Relaxed crystal structures

SrMgN (Cmcm), relaxed in r2SCAN:
{"group": "Cmcm", "cell": {"a": 3.543, "b": 18.635, "c": 4.1}, "sites": [["Sr", "4c", 0, 0.1016, 0.25], ["Mg", "4c", 0, 0.2679, 0.25], ["N", "4c", 0, 0.6984, 0.25]]}

MgTa2N4 (Cmcm), relaxed in r2SCAN:
{"group": "Cmcm", "cell": {"a": 3.017, "b": 9.892, "c": 10.418}, "sites": [["Mg", "4c", 0, 0.1127, 0.25], ["Ta", "8f", 0, 0.3682, 0.0811], ["N", "4a", 0, 0, 0], ["N", "4c", 0, 0.4583, 0.25], ["N", "8f", 0, 0.2631, 0.6142]]}
